Relaxed crystal structures

InSb3Se6 (R3m), relaxed in r2SCAN+rVV10:
{"group": "R3m", "cell": {"a": 4.016, "c": 57.461}, "sites": [["Se", "3a", 0, 0, 0], ["In", "3a", 0, 0, 0.6896], ["Se", "3a", 0, 0, 0.3873], ["Sb", "3a", 0, 0, 0.087], ["Se", "3a", 0, 0, 0.7803], ["Se", "3a", 0, 0, 0.4962], ["Sb", "3a", 0, 0, 0.19], ["Se", "3a", 0, 0, 0.8892], ["Sb", "3a", 0, 0, 0.5889], ["Se", "3a", 0, 0, 0.2824]]}

Ag2In2Se3S (C2), relaxed in r2SCAN+rVV10:
{"group": "C2", "cell": {"a": 13.032, "b": 6.131, "c": 5.966, "beta": 117.44}, "sites": [["Ag", "4c", 0.1118, 0, 0.8065], ["In", "4c", 0.1266, 0.5084, 0.3721], ["Se", "2a", 0, 0.7637, 0], ["Se", "4c", 0.2403, 0.2386, 0.2365], ["S", "2b", 0, 0.292, 0.5]]}
